Relaxed structures from a DFT study of Ag substituting for Ru at the Σ5 (310)[001] symmetric tilt grain boundary in CsCl-type RuAl

They can include metastable forms and reference structures, such as a clean host or a free molecule. Learned potentials proposed many of the starting structures, and made any amorphous part.

A periodic cell (AgAl78Ru77), relaxed in r2SCAN with the first 24 atoms held:
156
Lattice="8.9491 0 0 0 9.4332 0 0 0 25.0331" pbc="T T T"
Ru 1.492 8.683 0.612
Ru 4.475 8.683 0.612
Ru 7.458 8.683 0.612
Al 0 4.099 0.861
Al 2.983 4.099 0.861
Al 5.966 4.099 0.861
Ru 1.492 5.923 1.692
Ru 4.475 5.923 1.692
Ru 7.458 5.923 1.692
Al 0 0.98 1.961
Al 2.983 0.98 1.961
Al 5.966 0.98 1.961
Al 0 8.631 23.527
Al 2.983 8.631 23.527
Al 5.966 8.631 23.527
Ru 1.492 3.82 23.87
Ru 4.475 3.82 23.87
Ru 7.458 3.82 23.87
Al 0 1.786 24.472
Al 2.983 1.786 24.472
Al 5.966 1.786 24.472
Ru 0 6.539 24.729
Ru 2.983 6.539 24.729
Ru 5.966 6.539 24.729
Ru 1.492 2.964 2.54
Ru 4.474 2.964 2.54
Ru 7.458 2.964 2.54
Al 0 7.758 2.625
Al 2.983 7.758 2.625
Al 5.966 7.758 2.624
Al 0 4.819 3.617
Al 2.984 4.819 3.617
Al 5.966 4.82 3.615
Ru 1.492 0.114 3.684
Ru 4.475 0.113 3.683
Ru 7.457 0.114 3.683
Al 0 2.046 4.534
Al 2.984 2.046 4.534
Al 5.967 2.046 4.534
Ru 1.491 6.735 4.475
Ru 4.475 6.736 4.475
Ru 7.457 6.736 4.475
Ru 1.492 3.894 5.481
Ru 4.477 3.893 5.481
Ru 7.457 3.893 5.481
Al 0.001 8.578 5.541
Al 2.983 8.578 5.541
Al 5.966 8.578 5.543
Al 2.989 5.827 6.35
Al 8.945 5.827 6.35
Ru 1.493 1.071 6.428
Ru 4.476 1.069 6.429
Ru 7.458 1.069 6.429
Al 5.967 5.827 6.351
Al 2.992 2.921 7.379
Al 5.967 2.919 7.388
Al 8.943 2.921 7.379
Ru 1.493 7.659 7.396
Ru 4.476 7.66 7.398
Ru 7.459 7.66 7.398
Ru 1.494 4.871 8.202
Ru 4.484 4.866 8.217
Ru 7.452 4.867 8.217
Al 5.968 0.149 8.304
Al 2.989 0.152 8.299
Al 8.946 0.152 8.299
Ru 1.494 2.03 9.338
Al 0.001 6.657 9.278
Al 2.986 6.657 9.278
Al 5.968 6.659 9.281
Ru 4.472 2.034 9.37
Ru 7.465 2.034 9.368
Al 0.012 4.012 9.957
Al 2.974 4.012 9.957
Al 5.968 3.992 10.01
Ru 1.494 8.525 10.158
Ru 4.471 8.523 10.177
Ru 7.465 8.523 10.177
Al 0.022 0.85 11.026
Al 2.966 0.85 11.026
Al 5.969 0.826 11.013
Ru 1.493 5.645 11.33
Ru 4.476 5.671 11.305
Ru 7.46 5.671 11.304
Al 0.031 7.716 11.961
Al 2.956 7.715 11.961
Al 5.968 7.698 11.952
Ru 3.207 2.985 12.097
Ru 8.726 2.985 12.096
Ru 5.967 2.908 12.224
Ru 1.494 0.412 13.093
Ru 4.491 0.72 13.14
Ru 7.446 0.717 13.14
Al 3.031 5.327 13.332
Al 8.904 5.327 13.332
Al 5.968 5.315 13.365
Ag 1.493 3.398 14.194
Ru 4.488 3.454 14.262
Ru 7.448 3.455 14.263
Al 3.002 8.359 14.499
Al 5.968 8.389 14.486
Al 8.933 8.359 14.499
Ru 1.493 6.383 15.065
Ru 4.478 6.404 15.086
Ru 7.458 6.404 15.085
Al 3.023 1.554 15.157
Al 5.968 1.609 15.171
Al 8.912 1.554 15.157
Al 3.017 4.598 16.2
Al 5.967 4.578 16.172
Al 8.918 4.598 16.2
Ru 1.493 9.269 16.211
Ru 4.485 9.258 16.226
Ru 7.45 9.258 16.226
Ru 1.493 2.668 16.989
Ru 4.476 2.665 17.016
Ru 7.459 2.665 17.015
Al 0.003 7.35 17.082
Al 2.982 7.35 17.081
Al 5.968 7.343 17.079
Ru 1.493 5.515 18.016
Ru 4.483 5.521 18.043
Ru 7.451 5.521 18.042
Al 0.004 0.839 18.066
Al 2.981 0.839 18.067
Al 5.967 0.838 18.081
Al 0.004 3.598 18.893
Al 2.981 3.598 18.894
Al 5.966 3.593 18.901
Ru 1.492 8.359 18.966
Ru 4.473 8.357 18.962
Ru 7.46 8.357 18.963
Ru 1.492 1.778 19.929
Ru 4.472 1.778 19.935
Ru 7.461 1.778 19.935
Al 0.005 6.518 19.922
Al 2.979 6.518 19.922
Al 5.966 6.524 19.933
Ru 1.492 4.588 20.767
Ru 4.474 4.585 20.768
Ru 7.459 4.585 20.767
Al 0.002 9.295 20.825
Al 2.982 9.295 20.826
Al 5.966 9.296 20.825
Al 0.002 2.812 21.817
Al 2.982 2.811 21.817
Al 5.966 2.812 21.818
Ru 1.492 7.432 21.881
Ru 4.474 7.433 21.882
Ru 7.459 7.433 21.883
Al 0.001 5.473 22.536
Al 2.983 5.473 22.536
Al 5.966 5.473 22.536
Ru 1.492 0.948 22.699
Ru 4.475 0.946 22.703
Ru 7.457 0.946 22.703

A periodic cell (AgAl78Ru77), relaxed in r2SCAN with the first 24 atoms held:
156
Lattice="8.9491 0 0 0 9.4332 0 0 0 25.0331" pbc="T T T"
Ru 1.492 8.683 0.612
Ru 4.475 8.683 0.612
Ru 7.458 8.683 0.612
Al 0 4.099 0.861
Al 2.983 4.099 0.861
Al 5.966 4.099 0.861
Ru 1.492 5.923 1.692
Ru 4.475 5.923 1.692
Ru 7.458 5.923 1.692
Al 0 0.98 1.961
Al 2.983 0.98 1.961
Al 5.966 0.98 1.961
Al 0 8.631 23.527
Al 2.983 8.631 23.527
Al 5.966 8.631 23.527
Ru 1.492 3.82 23.87
Ru 4.475 3.82 23.87
Ru 7.458 3.82 23.87
Al 0 1.786 24.472
Al 2.983 1.786 24.472
Al 5.966 1.786 24.472
Ru 0 6.539 24.729
Ru 2.983 6.539 24.729
Ru 5.966 6.539 24.729
Ru 1.492 2.957 2.535
Ru 4.474 2.958 2.533
Ru 7.459 2.958 2.533
Al 0.001 7.748 2.634
Al 2.982 7.748 2.634
Al 5.966 7.748 2.633
Al 0.003 4.806 3.618
Al 2.981 4.806 3.618
Al 5.966 4.808 3.617
Ru 1.492 0.098 3.683
Ru 4.475 0.099 3.681
Ru 7.458 0.099 3.681
Al 0.005 2.03 4.529
Al 2.979 2.03 4.529
Al 5.967 2.04 4.512
Ru 1.492 6.71 4.491
Ru 4.472 6.709 4.484
Ru 7.461 6.709 4.484
Ru 1.492 3.867 5.481
Ru 4.474 3.867 5.478
Ru 7.459 3.866 5.478
Al -0.001 8.544 5.544
Al 2.984 8.543 5.544
Al 5.966 8.533 5.541
Ru 1.493 1.032 6.428
Ru 4.489 1.04 6.394
Ru 7.445 1.04 6.395
Al 0.001 5.781 6.376
Al 2.983 5.781 6.376
Al 5.967 5.786 6.366
Al 0.003 2.872 7.379
Al 2.982 2.872 7.379
Al 5.967 2.865 7.374
Ru 1.492 7.621 7.426
Ru 4.474 7.613 7.408
Ru 7.46 7.613 7.409
Al 3.039 0.135 8.225
Al 8.895 0.135 8.224
Ru 4.486 4.779 8.227
Ru 7.448 4.778 8.227
Al 5.967 0.101 8.282
Ru 1.493 4.799 8.251
Ru 4.476 1.958 9.339
Ru 7.46 1.958 9.339
Al 3.046 6.528 9.252
Al 8.888 6.528 9.252
Al 5.967 6.586 9.277
Ru 1.493 1.922 9.377
Al 0.009 3.916 10.013
Al 2.977 3.916 10.013
Al 5.968 3.913 10.007
Ag 1.493 8.435 10.168
Ru 4.442 8.471 10.19
Ru 7.493 8.471 10.191
Al 5.968 0.797 11.017
Al 3.038 0.844 11.058
Al 8.898 0.844 11.058
Ru 4.479 5.596 11.323
Ru 7.456 5.596 11.323
Ru 1.493 5.678 11.327
Al 5.967 7.626 11.945
Al 3.098 7.615 12.059
Al 8.836 7.614 12.06
Ru 0.019 2.93 12.236
Ru 2.965 2.93 12.236
Ru 5.965 2.902 12.217
Ru 7.468 0.741 13.15
Ru 4.469 0.741 13.15
Ru 1.494 0.844 13.178
Al 0.008 5.316 13.378
Al 2.978 5.316 13.378
Al 5.968 5.335 13.375
Ru 4.482 3.516 14.231
Ru 7.453 3.516 14.23
Ru 1.493 3.52 14.261
Al 0.019 8.486 14.505
Al 2.968 8.486 14.505
Al 5.968 8.458 14.48
Ru 4.47 6.493 15.048
Ru 7.467 6.493 15.048
Ru 1.494 6.49 15.051
Al 2.997 1.695 15.183
Al 5.968 1.686 15.164
Al 8.938 1.695 15.183
Al 5.968 4.646 16.141
Al 8.945 4.642 16.15
Al 2.991 4.643 16.15
Ru 1.494 9.348 16.233
Ru 4.481 9.335 16.219
Ru 7.456 9.335 16.219
Ru 1.493 2.727 17.022
Ru 4.481 2.731 17.018
Ru 7.455 2.731 17.018
Al 0.002 7.405 17.059
Al 2.985 7.405 17.059
Al 5.968 7.403 17.055
Ru 1.493 5.569 18.014
Ru 4.478 5.569 18.013
Ru 7.458 5.569 18.013
Al 2.992 0.893 18.081
Al 5.968 0.891 18.077
Al 8.943 0.893 18.081
Al -0.001 3.647 18.897
Al 2.985 3.647 18.897
Al 5.967 3.648 18.899
Ru 1.492 8.397 18.952
Ru 4.476 8.396 18.952
Ru 7.458 8.396 18.952
Ru 1.492 1.815 19.936
Ru 4.476 1.815 19.938
Ru 7.457 1.815 19.938
Al 0.001 6.548 19.914
Al 2.984 6.548 19.914
Al 5.967 6.548 19.915
Ru 1.492 4.613 20.764
Ru 4.475 4.613 20.765
Ru 7.458 4.613 20.765
Al 0 9.321 20.821
Al 2.983 9.321 20.821
Al 5.966 9.32 20.821
Al 0.001 2.83 21.822
Al 2.983 2.83 21.823
Al 5.967 2.831 21.824
Ru 1.492 7.451 21.872
Ru 4.475 7.451 21.872
Ru 7.458 7.451 21.872
Al 0.001 5.49 22.534
Al 2.983 5.49 22.534
Al 5.966 5.49 22.534
Ru 1.492 0.954 22.702
Ru 4.475 0.954 22.701
Ru 7.458 0.954 22.702

A slab (AgAl78Ru77, net moment 5.4 μB), relaxed in r2SCAN with the first 24 atoms held:
156
Lattice="8.9491 0 0 0 9.4332 0 0 0 37.64" pbc="T T F"
Al 0.002 8.624 17.707
Al 2.985 8.624 17.707
Al 5.968 8.624 17.707
Ru 1.493 3.805 18.046
Ru 4.476 3.805 18.046
Ru 7.459 3.805 18.046
Al 0.002 1.776 18.647
Al 2.985 1.776 18.647
Al 5.968 1.776 18.647
Ru 0.002 6.536 18.913
Ru 2.985 6.536 18.913
Ru 5.968 6.536 18.913
Ru 1.493 8.679 19.827
Ru 4.476 8.679 19.827
Ru 7.459 8.679 19.827
Al 0.002 4.094 20.071
Al 2.985 4.094 20.071
Al 5.968 4.094 20.071
Ru 1.493 5.921 20.908
Ru 4.476 5.921 20.908
Ru 7.459 5.921 20.908
Al 0.002 0.979 21.171
Al 2.985 0.979 21.171
Al 5.968 0.979 21.171
Ag 0.003 2.92 6.153
Ru 3.05 2.657 6.525
Ru 5.905 2.657 6.526
Ru 1.453 0.936 7.493
Ru 4.478 0.879 7.496
Ru 7.503 0.935 7.494
Al 0.003 5.396 7.65
Al 2.964 5.398 7.609
Al 5.991 5.398 7.609
Ru 1.502 3.557 8.384
Ru 4.477 3.565 8.372
Ru 7.454 3.557 8.384
Al 2.936 8.407 8.436
Al 6.018 8.407 8.436
Al 0.003 8.388 8.453
Ru 4.478 6.491 9.222
Ru 1.496 6.491 9.259
Ru 7.459 6.49 9.26
Al 0.003 1.727 9.449
Al 2.969 1.708 9.434
Al 5.985 1.708 9.434
Al 0.003 4.624 10.334
Al 2.967 4.627 10.318
Al 5.986 4.627 10.318
Ru 1.492 9.286 10.333
Ru 4.477 9.282 10.297
Ru 7.462 9.287 10.332
Ru 1.499 2.729 11.238
Ru 4.476 2.731 11.21
Ru 7.454 2.729 11.238
Al 0.002 7.405 11.226
Al 2.991 7.405 11.215
Al 5.963 7.405 11.215
Al 0.002 0.847 12.204
Al 2.993 0.841 12.196
Al 5.961 0.841 12.196
Ru 1.494 5.554 12.201
Ru 4.476 5.55 12.183
Ru 7.459 5.554 12.201
Al 0.002 3.638 13.103
Al 2.99 3.642 13.098
Al 5.962 3.642 13.098
Ru 1.497 8.38 13.117
Ru 4.476 8.379 13.117
Ru 7.455 8.38 13.117
Ru 1.497 1.785 14.086
Ru 4.476 1.785 14.085
Ru 7.455 1.785 14.086
Al 0.002 6.537 14.092
Al 2.989 6.532 14.088
Al 5.963 6.532 14.088
Ru 1.493 4.603 14.955
Ru 4.476 4.603 14.955
Ru 7.458 4.602 14.955
Al 0.002 9.307 14.992
Al 2.986 9.306 14.994
Al 5.966 9.306 14.994
Al 0.002 2.809 15.981
Al 2.985 2.81 15.985
Al 5.967 2.811 15.985
Ru 1.493 7.441 16.046
Ru 4.476 7.44 16.048
Ru 7.46 7.441 16.046
Al 0.001 5.48 16.72
Al 2.984 5.48 16.721
Al 5.968 5.48 16.721
Ru 1.493 0.943 16.872
Ru 4.476 0.942 16.872
Ru 7.46 0.942 16.872
Ru 1.493 2.96 21.758
Ru 4.476 2.959 21.757
Ru 7.46 2.96 21.758
Al 0.002 7.744 21.86
Al 2.985 7.744 21.86
Al 5.967 7.744 21.859
Al 0.002 4.818 22.831
Al 2.985 4.818 22.831
Al 5.967 4.818 22.831
Ru 1.493 0.104 22.896
Ru 4.476 0.104 22.896
Ru 7.459 0.104 22.896
Ru 1.493 6.716 23.721
Ru 4.476 6.716 23.721
Ru 7.459 6.716 23.721
Al 0.002 2.025 23.753
Al 2.985 2.025 23.753
Al 5.968 2.025 23.753
Ru 1.494 3.871 24.693
Ru 4.477 3.871 24.693
Ru 7.46 3.871 24.693
Al 0.002 8.561 24.753
Al 2.985 8.561 24.754
Al 5.968 8.561 24.754
Al 0.003 5.782 25.607
Al 2.986 5.782 25.607
Al 5.969 5.782 25.607
Ru 1.494 1.042 25.653
Ru 4.477 1.042 25.653
Ru 7.46 1.042 25.653
Al 0.003 2.914 26.589
Al 2.986 2.914 26.589
Al 5.969 2.914 26.589
Ru 1.494 7.639 26.612
Ru 4.477 7.639 26.612
Ru 7.46 7.639 26.612
Al 0.004 0.091 27.541
Al 2.987 0.091 27.541
Al 5.97 0.091 27.541
Ru 1.495 4.809 27.464
Ru 4.478 4.809 27.464
Ru 7.461 4.809 27.464
Ru 1.496 2.013 28.548
Ru 4.479 2.013 28.548
Ru 7.462 2.013 28.548
Al 0.003 6.653 28.464
Al 2.986 6.653 28.464
Al 5.969 6.653 28.464
Al 0.003 3.894 29.334
Al 2.986 3.894 29.334
Al 5.97 3.894 29.334
Ru 1.495 8.554 29.496
Ru 4.478 8.554 29.496
Ru 7.462 8.554 29.496
Al 0.003 0.944 30.169
Al 2.986 0.944 30.169
Al 5.969 0.944 30.169
Ru 1.496 5.667 30.341
Ru 4.479 5.667 30.341
Ru 7.462 5.667 30.341
Al 0.003 7.44 31.14
Al 2.986 7.44 31.14
Al 5.969 7.44 31.14

A slab (AgAl78Ru77, net moment 4.1 μB), relaxed in r2SCAN with the first 24 atoms held:
156
Lattice="8.9491 0 0 0 9.4332 0 0 0 37.64" pbc="T T F"
Al 0.002 8.624 17.707
Al 2.985 8.624 17.707
Al 5.968 8.624 17.707
Ru 1.493 3.805 18.046
Ru 4.476 3.805 18.046
Ru 7.459 3.805 18.046
Al 0.002 1.776 18.647
Al 2.985 1.776 18.647
Al 5.968 1.776 18.647
Ru 0.002 6.536 18.913
Ru 2.985 6.536 18.913
Ru 5.968 6.536 18.913
Ru 1.493 8.679 19.827
Ru 4.476 8.679 19.827
Ru 7.459 8.679 19.827
Al 0.002 4.094 20.071
Al 2.985 4.094 20.071
Al 5.968 4.094 20.071
Ru 1.493 5.921 20.908
Ru 4.476 5.921 20.908
Ru 7.459 5.921 20.908
Al 0.002 0.979 21.171
Al 2.985 0.979 21.171
Al 5.968 0.979 21.171
Ru 0.004 2.756 6.494
Ru 2.987 2.756 6.494
Ru 5.97 2.755 6.494
Ru 1.496 0.967 7.484
Ru 4.478 0.967 7.484
Ru 7.462 0.967 7.483
Al 0.002 5.384 7.596
Al 2.985 5.384 7.596
Al 5.968 5.384 7.596
Ru 1.494 3.552 8.396
Ru 4.477 3.552 8.396
Ru 7.46 3.552 8.396
Al 0.003 8.409 8.423
Al 2.986 8.409 8.424
Al 5.969 8.409 8.423
Ru 1.494 6.486 9.228
Ru 4.478 6.486 9.228
Ru 7.461 6.486 9.228
Al 0.003 1.701 9.444
Al 2.986 1.701 9.444
Al 5.969 1.701 9.443
Al 0.002 4.644 10.338
Al 2.985 4.644 10.338
Al 5.968 4.645 10.338
Ru 1.494 9.275 10.314
Ru 4.477 9.275 10.314
Ru 7.46 9.275 10.314
Ru 1.494 2.733 11.223
Ru 4.477 2.733 11.223
Ru 7.46 2.733 11.223
Al 0.002 7.401 11.211
Al 2.985 7.401 11.211
Al 5.969 7.401 11.211
Al 0.002 0.842 12.195
Al 2.985 0.842 12.195
Al 5.968 0.842 12.195
Ru 1.494 5.556 12.2
Ru 4.477 5.556 12.2
Ru 7.46 5.556 12.2
Al 0.002 3.638 13.101
Al 2.985 3.638 13.101
Al 5.968 3.638 13.101
Ru 1.494 8.38 13.116
Ru 4.476 8.38 13.116
Ru 7.46 8.38 13.116
Ru 1.493 1.783 14.085
Ru 4.476 1.783 14.085
Ru 7.459 1.783 14.085
Al 0.002 6.535 14.093
Al 2.985 6.535 14.093
Al 5.968 6.536 14.093
Ru 1.493 4.602 14.955
Ru 4.476 4.602 14.955
Ru 7.459 4.602 14.955
Al 0.002 9.306 14.993
Al 2.985 9.305 14.993
Al 5.968 9.305 14.993
Al 0.002 2.809 15.983
Al 2.985 2.809 15.983
Al 5.968 2.809 15.983
Ru 1.493 7.44 16.048
Ru 4.476 7.44 16.048
Ru 7.459 7.44 16.048
Al 0.002 5.479 16.721
Al 2.984 5.479 16.721
Al 5.968 5.479 16.721
Ru 1.494 0.943 16.873
Ru 4.476 0.942 16.872
Ru 7.46 0.942 16.872
Ru 1.494 2.964 21.768
Ru 4.476 2.959 21.756
Ru 7.46 2.959 21.756
Al 0.003 7.742 21.859
Al 2.984 7.742 21.859
Al 5.968 7.743 21.86
Al 0.002 4.821 22.831
Al 2.985 4.821 22.831
Al 5.968 4.82 22.83
Ru 1.493 0.102 22.895
Ru 4.473 0.103 22.896
Ru 7.462 0.104 22.896
Al 5.968 2.027 23.747
Ru 1.493 6.713 23.726
Ru 4.475 6.716 23.722
Ru 7.462 6.716 23.722
Al 0.007 2.027 23.752
Al 2.981 2.027 23.752
Ru 1.494 3.877 24.695
Ru 4.475 3.871 24.686
Ru 7.463 3.87 24.685
Al 5.969 8.567 24.739
Al 0.013 8.556 24.763
Al 2.974 8.556 24.763
Ru 1.495 1.044 25.65
Ru 4.475 1.045 25.641
Ru 7.465 1.046 25.642
Al 0.004 5.78 25.62
Al 2.985 5.781 25.619
Al 5.969 5.768 25.607
Al 0.005 2.919 26.586
Al 2.985 2.918 26.586
Al 5.969 2.921 26.58
Ru 4.492 7.641 26.594
Ru 7.447 7.641 26.595
Ru 1.494 7.622 26.656
Al 0.001 0.083 27.531
Al 2.99 0.082 27.531
Al 5.97 0.098 27.517
Ru 1.495 4.81 27.525
Ru 4.47 4.807 27.47
Ru 7.468 4.807 27.47
Al 3.047 6.683 28.444
Al 8.892 6.683 28.445
Ru 1.495 1.998 28.527
Ru 4.482 2.001 28.527
Ru 7.457 2.003 28.53
Al 5.969 6.645 28.467
Al 3.034 3.849 29.343
Al 8.906 3.849 29.341
Al 5.967 3.899 29.325
Ru 4.491 8.575 29.47
Ru 7.449 8.576 29.47
Ru 1.495 8.529 29.558
Al 0.007 0.953 30.161
Al 2.983 0.954 30.161
Al 5.969 0.96 30.163
Ru 4.462 5.686 30.359
Ru 7.477 5.684 30.358
Ag 1.495 5.596 30.55
Al 5.97 7.463 31.142
Al 3.092 7.536 31.17
Al 8.846 7.533 31.17

A slab (AgAl78Ru77, net moment 3.4 μB), relaxed in r2SCAN with the first 24 atoms held:
156
Lattice="8.9491 0 0 0 9.4332 0 0 0 37.64" pbc="T T F"
Al 0.002 8.624 17.707
Al 2.985 8.624 17.707
Al 5.968 8.624 17.707
Ru 1.493 3.805 18.046
Ru 4.476 3.805 18.046
Ru 7.459 3.805 18.046
Al 0.002 1.776 18.647
Al 2.985 1.776 18.647
Al 5.968 1.776 18.647
Ru 0.002 6.536 18.913
Ru 2.985 6.536 18.913
Ru 5.968 6.536 18.913
Ru 1.493 8.679 19.827
Ru 4.476 8.679 19.827
Ru 7.459 8.679 19.827
Al 0.002 4.094 20.071
Al 2.985 4.094 20.071
Al 5.968 4.094 20.071
Ru 1.493 5.921 20.908
Ru 4.476 5.921 20.908
Ru 7.459 5.921 20.908
Al 0.002 0.979 21.171
Al 2.985 0.979 21.171
Al 5.968 0.979 21.171
Ru 3.116 2.819 6.502
Ru 8.822 2.819 6.501
Ru 5.971 2.901 6.5
Ag 1.496 0.727 7.316
Ru 4.558 1.011 7.468
Ru 7.382 1.011 7.468
Al 3.016 5.4 7.588
Al 5.969 5.385 7.572
Al 8.921 5.399 7.588
Ru 1.494 3.562 8.314
Al 3.1 8.36 8.438
Al 5.969 8.402 8.426
Al 8.838 8.36 8.437
Ru 4.491 3.571 8.457
Ru 7.446 3.571 8.458
Ru 1.495 6.495 9.202
Ru 4.496 6.462 9.254
Ru 7.442 6.462 9.254
Al 3.011 1.716 9.42
Al 8.927 1.716 9.42
Al 5.969 1.71 9.473
Ru 1.495 9.274 10.241
Al 0.021 4.641 10.337
Al 2.967 4.641 10.337
Ru 4.481 9.285 10.325
Ru 7.457 9.285 10.325
Al 5.969 4.641 10.379
Ru 1.494 2.715 11.194
Ru 4.472 2.732 11.241
Ru 7.466 2.732 11.241
Al 0.005 7.405 11.201
Al 2.984 7.405 11.201
Al 5.969 7.406 11.225
Al 0.016 0.838 12.182
Al 2.972 0.838 12.182
Al 5.969 0.843 12.208
Ru 1.494 5.563 12.196
Ru 4.468 5.559 12.21
Ru 7.469 5.559 12.211
Al 0.016 3.636 13.095
Al 2.971 3.636 13.095
Al 5.968 3.642 13.108
Ru 1.494 8.381 13.106
Ru 4.473 8.381 13.118
Ru 7.464 8.381 13.119
Ru 1.494 1.781 14.084
Ru 4.472 1.784 14.086
Ru 7.464 1.784 14.086
Al 0.005 6.538 14.095
Al 2.982 6.538 14.095
Al 5.968 6.536 14.095
Ru 1.493 4.603 14.957
Ru 4.473 4.6 14.956
Ru 7.462 4.6 14.956
Al 0.005 9.308 14.991
Al 2.982 9.307 14.991
Al 5.968 9.307 14.993
Al 0.004 2.809 15.985
Al 2.983 2.809 15.985
Al 5.968 2.809 15.983
Ru 1.493 7.445 16.039
Ru 4.476 7.441 16.049
Ru 7.46 7.441 16.049
Al 0.003 5.481 16.721
Al 2.983 5.481 16.721
Al 5.968 5.479 16.72
Ru 1.494 0.942 16.873
Ru 4.476 0.942 16.873
Ru 7.46 0.942 16.872
Ru 1.493 2.96 21.758
Ru 4.476 2.959 21.758
Ru 7.46 2.959 21.758
Al 0.001 7.744 21.86
Al 2.985 7.744 21.86
Al 5.968 7.744 21.859
Al 0.002 4.818 22.831
Al 2.985 4.818 22.831
Al 5.968 4.818 22.831
Ru 1.493 0.104 22.896
Ru 4.476 0.104 22.896
Ru 7.459 0.104 22.896
Ru 1.493 6.716 23.721
Ru 4.476 6.716 23.721
Ru 7.459 6.716 23.721
Al 0.002 2.025 23.753
Al 2.985 2.025 23.753
Al 5.968 2.025 23.753
Ru 1.494 3.871 24.693
Ru 4.477 3.871 24.693
Ru 7.46 3.871 24.693
Al 0.002 8.561 24.753
Al 2.985 8.561 24.753
Al 5.968 8.561 24.753
Al 0.003 5.782 25.607
Al 2.986 5.782 25.607
Al 5.969 5.782 25.607
Ru 1.494 1.042 25.653
Ru 4.477 1.042 25.653
Ru 7.46 1.042 25.653
Al 0.003 2.914 26.589
Al 2.986 2.914 26.589
Al 5.969 2.914 26.589
Ru 1.494 7.639 26.611
Ru 4.477 7.639 26.612
Ru 7.46 7.639 26.611
Al 0.004 0.091 27.541
Al 2.987 0.091 27.541
Al 5.97 0.091 27.541
Ru 1.495 4.809 27.464
Ru 4.478 4.809 27.464
Ru 7.461 4.809 27.464
Ru 1.496 2.013 28.548
Ru 4.479 2.013 28.548
Ru 7.462 2.013 28.548
Al 0.003 6.653 28.464
Al 2.986 6.653 28.464
Al 5.969 6.653 28.464
Al 0.004 3.894 29.334
Al 2.986 3.894 29.334
Al 5.97 3.894 29.334
Ru 1.495 8.554 29.495
Ru 4.478 8.554 29.495
Ru 7.462 8.554 29.495
Al 0.003 0.944 30.169
Al 2.986 0.944 30.169
Al 5.969 0.944 30.169
Ru 1.496 5.667 30.341
Ru 4.479 5.667 30.341
Ru 7.462 5.667 30.341
Al 0.003 7.44 31.14
Al 2.986 7.441 31.14
Al 5.969 7.441 31.14
